Relaxed surfaces of AlFe3Si2 (P-3m1)

Miller indices refer to the conventional cell with roughly a = 3.9 Å, c = 4.8 Å. A slab's termination, or an adsorbate's site, needn't be the most stable one. Unless it was free, the lattice is the bulk crystal's, which may come from another functional.

A (01-12) slab (6 Al, 18 Fe and 12 Si atoms), relaxed in r2SCAN:
36
Lattice="3.8949 0 0 0 8.2729 0 0 0 23.9945" pbc="T T F"
Al 0 8.246 6.974
Fe 1.947 1.422 7.106
Fe 1.947 4.16 7.125
Si 0 5.524 7.123
Si 0 2.735 7.171
Fe 1.947 6.794 7.178
Si 1.947 0.013 8.982
Fe 0 1.32 9.12
Al 1.947 2.744 9.067
Fe 0 4.153 9.056
Si 1.947 5.483 9.107
Fe 0 6.903 9.086
Fe 1.947 1.36 11.02
Si 0 2.76 10.987
Al 0 5.506 11.026
Fe 1.947 6.916 10.969
Fe 1.947 4.089 11.063
Si 0 8.234 11.064
Fe 0 1.39 12.932
Si 1.947 5.519 12.931
Si 1.947 2.72 13.008
Fe 0 4.12 12.975
Fe 0 6.837 13.025
Al 1.947 8.247 12.968
Fe 1.947 1.327 14.938
Al 0 2.736 14.928
Fe 1.947 4.16 14.875
Fe 1.947 6.85 14.909
Si 0 8.27 14.888
Si 0 5.467 15.013
Si 1.947 2.745 16.823
Fe 0 6.959 16.816
Fe 0 1.32 16.87
Fe 0 4.058 16.889
Si 1.947 8.229 16.872
Al 1.947 5.507 17.021

A (11-20) slab (6 Al, 18 Fe and 12 Si atoms), relaxed in r2SCAN:
36
Lattice="4.7886 0 0 0 6.7461 0 0 0 23.8772" pbc="T T F"
Al 0 0 6.92
Fe 2.394 0 7.136
Si 1.525 2.21 7.101
Fe 3.904 2.29 7.055
Fe 0.884 4.456 7.055
Si 3.264 4.536 7.101
Fe 0.835 1.11 9.031
Si 3.24 1.136 8.999
Al 0 3.373 9.001
Si 1.549 5.61 8.999
Fe 3.954 5.637 9.031
Fe 2.394 3.373 9.052
Al 0 0 10.98
Fe 2.394 0 10.963
Si 1.546 2.244 10.965
Fe 3.932 2.247 10.959
Fe 0.857 4.499 10.959
Si 3.242 4.502 10.965
Fe 0.857 1.126 12.919
Si 3.242 1.129 12.912
Al 0 3.373 12.898
Fe 2.394 3.373 12.914
Si 1.546 5.617 12.912
Fe 3.932 5.62 12.919
Fe 2.394 0 14.825
Fe 3.954 2.264 14.846
Fe 0.835 4.483 14.846
Al 0 0 14.877
Si 1.549 2.237 14.878
Si 3.24 4.509 14.878
Fe 2.394 3.373 16.741
Fe 0.884 1.083 16.822
Si 3.264 1.163 16.777
Si 1.525 5.583 16.777
Fe 3.904 5.663 16.822
Al 0 3.373 16.957

A (0001) slab (6 Al, 18 Fe and 12 Si atoms), relaxed in r2SCAN:
36
Lattice="3.8949 0 0 0 6.7461 0 0 0 28.5059" pbc="T T F"
Fe 0 6.734 7.251
Si 1.947 5.623 7.871
Si 0 2.215 7.969
Fe 1.947 1.089 8.627
Fe 0 4.523 8.594
Al 1.947 3.363 9.361
Al 0 0.011 9.542
Fe 0 2.27 10.316
Fe 1.947 5.605 10.325
Si 1.947 1.135 11.015
Si 0 4.493 11.002
Fe 1.947 3.376 11.839
Fe 0 6.745 11.879
Si 0 2.251 12.699
Si 1.947 5.619 12.706
Fe 1.947 1.123 13.396
Fe 0 4.5 13.396
Al 1.947 3.371 14.237
Al 0 0.002 14.269
Fe 0 2.25 15.11
Fe 1.947 5.62 15.11
Si 1.947 1.122 15.806
Si 0 4.501 15.8
Fe 1.947 3.375 16.627
Fe 0 6.743 16.667
Si 0 2.238 17.491
Si 1.947 5.627 17.504
Fe 1.947 1.103 18.19
Fe 0 4.514 18.18
Al 1.947 3.362 18.963
Al 0 0.01 19.145
Fe 0 2.284 19.879
Fe 1.947 5.596 19.912
Si 1.947 1.158 20.537
Si 0 4.497 20.635
Fe 1.947 3.385 21.255

A (10-10) slab (10 Al, 30 Fe and 20 Si atoms), relaxed in r2SCAN:
60
Lattice="4.7886 0 0 0 7.7898 0 0 0 31.0053" pbc="T T F"
Al 4.642 -0.001 6.964
Fe 2.25 0.002 7.306
Fe 0.88 1.932 8.189
Si 3.287 1.895 8.208
Fe 0.879 5.858 8.189
Si 3.286 5.896 8.208
Fe 3.937 3.895 9.178
Si 1.527 3.895 9.317
Si 1.557 0 9.411
Fe 3.981 0 9.369
Al 0.011 1.965 10.438
Fe 2.405 1.965 10.447
Al 0.011 5.825 10.438
Fe 2.406 5.825 10.447
Si 3.248 3.895 11.529
Fe 0.861 0 11.581
Si 3.243 0 11.579
Fe 0.857 3.895 11.569
Si 1.557 1.949 12.698
Fe 3.939 1.956 12.685
Si 1.557 5.841 12.699
Fe 3.939 5.834 12.685
Fe 2.397 0.001 13.817
Al 4.788 -0.001 13.82
Al 0 3.895 13.819
Fe 2.396 3.894 13.811
Fe 0.856 1.948 14.941
Si 3.239 1.949 14.938
Fe 0.855 5.842 14.941
Si 3.237 5.841 14.941
Fe 3.933 0 16.065
Si 1.551 3.897 16.065
Fe 3.934 3.895 16.064
Si 1.549 7.788 16.067
Al 0.001 1.948 17.185
Fe 2.392 1.947 17.188
Al 0 5.842 17.186
Fe 2.393 5.843 17.195
Fe 0.849 3.903 18.32
Si 3.231 3.896 18.307
Fe 0.85 7.781 18.321
Si 3.231 7.788 18.307
Si 1.546 1.948 19.427
Fe 3.928 1.947 19.424
Fe 3.932 5.842 19.436
Si 1.541 5.842 19.476
Fe 2.383 3.912 20.558
Al 4.778 3.912 20.567
Fe 2.383 7.772 20.559
Al 4.778 7.773 20.567
Fe 0.808 1.947 21.636
Si 3.231 1.948 21.594
Si 3.262 5.842 21.688
Fe 0.852 5.842 21.827
Fe 3.909 0.016 22.816
Si 1.501 0.052 22.797
Si 1.502 3.841 22.797
Fe 3.91 3.879 22.816
Fe 2.538 1.946 23.699
Al 0.147 1.948 24.042
